Relaxed structures from a DFT study of atomic H adsorbed on Ir(111) precovered with 3.9 NH per nm²

They can include metastable forms and reference structures, such as a clean host or a free molecule. Learned potentials proposed many of the starting structures, and made any amorphous part.

A slab (H5Ir96N4), relaxed in rev-vdW-DF2 with the first 64 atoms held:
105
Lattice="10.9144 0 0 -5.4572 9.4522 0 0 0 27.5" pbc="T T F"
Ir 1.364 0.788 6
Ir 4.093 0.788 6
Ir 6.822 0.788 6
Ir 9.55 0.788 6
Ir 0 3.151 6
Ir 2.729 3.151 6
Ir 5.457 3.151 6
Ir 8.186 3.151 6
Ir -1.364 5.514 6
Ir 1.364 5.514 6
Ir 4.093 5.514 6
Ir 6.822 5.514 6
Ir -2.729 7.877 6
Ir 0 7.877 6
Ir 2.729 7.877 6
Ir 5.457 7.877 6
Ir 0 0 8.228
Ir 2.729 0 8.228
Ir 5.457 0 8.228
Ir 8.186 0 8.228
Ir -1.364 2.363 8.228
Ir 1.364 2.363 8.228
Ir 4.093 2.363 8.228
Ir 6.822 2.363 8.228
Ir -2.729 4.726 8.228
Ir 0 4.726 8.228
Ir 2.729 4.726 8.228
Ir 5.457 4.726 8.228
Ir -4.093 7.089 8.228
Ir -1.364 7.089 8.228
Ir 1.364 7.089 8.228
Ir 4.093 7.089 8.228
Ir 0 1.575 10.456
Ir 2.729 1.575 10.456
Ir 5.457 1.575 10.456
Ir 8.186 1.575 10.456
Ir -1.364 3.938 10.456
Ir 1.364 3.938 10.456
Ir 4.093 3.938 10.456
Ir 6.822 3.938 10.456
Ir -2.729 6.301 10.456
Ir 0 6.301 10.456
Ir 2.729 6.301 10.456
Ir 5.457 6.301 10.456
Ir -4.093 8.665 10.456
Ir -1.364 8.665 10.456
Ir 1.364 8.665 10.456
Ir 4.093 8.665 10.456
Ir 1.364 0.788 12.684
Ir 4.093 0.788 12.684
Ir 6.822 0.788 12.684
Ir 9.55 0.788 12.684
Ir 0 3.151 12.684
Ir 2.729 3.151 12.684
Ir 5.457 3.151 12.684
Ir 8.186 3.151 12.684
Ir -1.364 5.514 12.684
Ir 1.364 5.514 12.684
Ir 4.093 5.514 12.684
Ir 6.822 5.514 12.684
Ir -2.729 7.877 12.684
Ir 0 7.877 12.684
Ir 2.729 7.877 12.684
Ir 5.457 7.877 12.684
Ir 1.367 2.36 14.902
Ir 4.096 2.361 14.915
Ir 6.831 2.35 14.903
Ir 9.551 2.356 14.858
Ir -2.724 4.725 14.918
Ir 0.008 4.717 14.902
Ir 2.732 4.729 14.863
Ir 5.46 4.728 14.902
Ir -1.361 7.088 14.9
Ir 1.372 7.09 14.916
Ir 4.101 7.085 14.916
Ir 6.82 7.088 14.858
Ir -2.724 9.443 14.902
Ir 0.006 9.448 14.862
Ir 2.737 9.448 14.915
Ir 5.455 9.446 14.93
Ir 2.712 1.55 17.065
Ir 8.212 1.586 17.13
Ir 1.393 3.937 17.141
Ir 6.802 3.911 17.066
Ir -0.017 6.274 17.065
Ir 5.496 6.295 17.13
Ir 4.081 8.642 17.142
Ir -1.337 8.666 17.137
Ir 0.068 1.566 17.161
Ir 5.479 1.62 17.172
Ir 4.156 3.921 17.17
Ir -1.341 3.983 17.17
Ir -2.663 6.284 17.169
Ir 2.742 6.336 17.164
Ir 1.413 8.644 17.166
Ir -4.061 8.708 17.164
N 5.491 0.009 18.379
N -1.327 2.368 18.373
N 2.767 4.731 18.379
N -4.054 7.096 18.374
H 4.116 8.651 18.747
H 5.484 0.003 19.404
H -1.33 2.356 19.397
H 2.76 4.729 19.404
H -4.064 7.095 19.398

A slab (H4Ir96N4), relaxed in rev-vdW-DF2 with the first 64 atoms held:
104
Lattice="10.9144 0 0 -5.4572 9.4522 0 0 0 27.5" pbc="T T F"
Ir 1.364 0.788 6
Ir 4.093 0.788 6
Ir 6.822 0.788 6
Ir 9.55 0.788 6
Ir 0 3.151 6
Ir 2.729 3.151 6
Ir 5.457 3.151 6
Ir 8.186 3.151 6
Ir -1.364 5.514 6
Ir 1.364 5.514 6
Ir 4.093 5.514 6
Ir 6.822 5.514 6
Ir -2.729 7.877 6
Ir 0 7.877 6
Ir 2.729 7.877 6
Ir 5.457 7.877 6
Ir 0 0 8.228
Ir 2.729 0 8.228
Ir 5.457 0 8.228
Ir 8.186 0 8.228
Ir -1.364 2.363 8.228
Ir 1.364 2.363 8.228
Ir 4.093 2.363 8.228
Ir 6.822 2.363 8.228
Ir -2.729 4.726 8.228
Ir 0 4.726 8.228
Ir 2.729 4.726 8.228
Ir 5.457 4.726 8.228
Ir -4.093 7.089 8.228
Ir -1.364 7.089 8.228
Ir 1.364 7.089 8.228
Ir 4.093 7.089 8.228
Ir 0 1.575 10.456
Ir 2.729 1.575 10.456
Ir 5.457 1.575 10.456
Ir 8.186 1.575 10.456
Ir -1.364 3.938 10.456
Ir 1.364 3.938 10.456
Ir 4.093 3.938 10.456
Ir 6.822 3.938 10.456
Ir -2.729 6.301 10.456
Ir 0 6.301 10.456
Ir 2.729 6.301 10.456
Ir 5.457 6.301 10.456
Ir -4.093 8.665 10.456
Ir -1.364 8.665 10.456
Ir 1.364 8.665 10.456
Ir 4.093 8.665 10.456
Ir 1.364 0.788 12.684
Ir 4.093 0.788 12.684
Ir 6.822 0.788 12.684
Ir 9.55 0.788 12.684
Ir 0 3.151 12.684
Ir 2.729 3.151 12.684
Ir 5.457 3.151 12.684
Ir 8.186 3.151 12.684
Ir -1.364 5.514 12.684
Ir 1.364 5.514 12.684
Ir 4.093 5.514 12.684
Ir 6.822 5.514 12.684
Ir -2.729 7.877 12.684
Ir 0 7.877 12.684
Ir 2.729 7.877 12.684
Ir 5.457 7.877 12.684
Ir 0.001 0.009 14.895
Ir 2.749 0.001 14.909
Ir 5.463 0.006 14.899
Ir 8.186 0 14.911
Ir 1.367 2.354 14.91
Ir 4.099 2.361 14.87
Ir 6.829 2.366 14.924
Ir 9.548 2.363 14.871
Ir -2.721 4.716 14.898
Ir 0.003 4.726 14.906
Ir 2.729 4.717 14.892
Ir 5.459 4.715 14.9
Ir -4.089 7.088 14.9
Ir -1.367 7.085 14.902
Ir 1.363 7.093 14.9
Ir 4.102 7.086 14.889
Ir 8.15 1.532 17.148
Ir 6.825 3.942 17.138
Ir 1.368 3.981 17.055
Ir 2.789 6.272 17.081
Ir 4.103 8.612 17.062
Ir -4.083 8.704 17.078
Ir 0.045 1.532 17.171
Ir 2.702 1.532 17.164
Ir 5.49 1.585 17.161
Ir 4.055 3.95 17.16
Ir -1.322 3.951 17.156
Ir -2.738 6.295 17.157
Ir 0.006 6.256 17.157
Ir 5.433 6.314 17.181
Ir -1.388 8.618 17.154
Ir 1.406 8.665 17.169
N 4.083 2.348 18.38
N 9.552 2.333 18.359
N 6.808 5.513 18.413
N 0.019 7.854 18.391
H 4.078 2.346 19.404
H 9.556 2.321 19.383
H 6.813 5.528 19.437
H 0.023 7.844 19.415
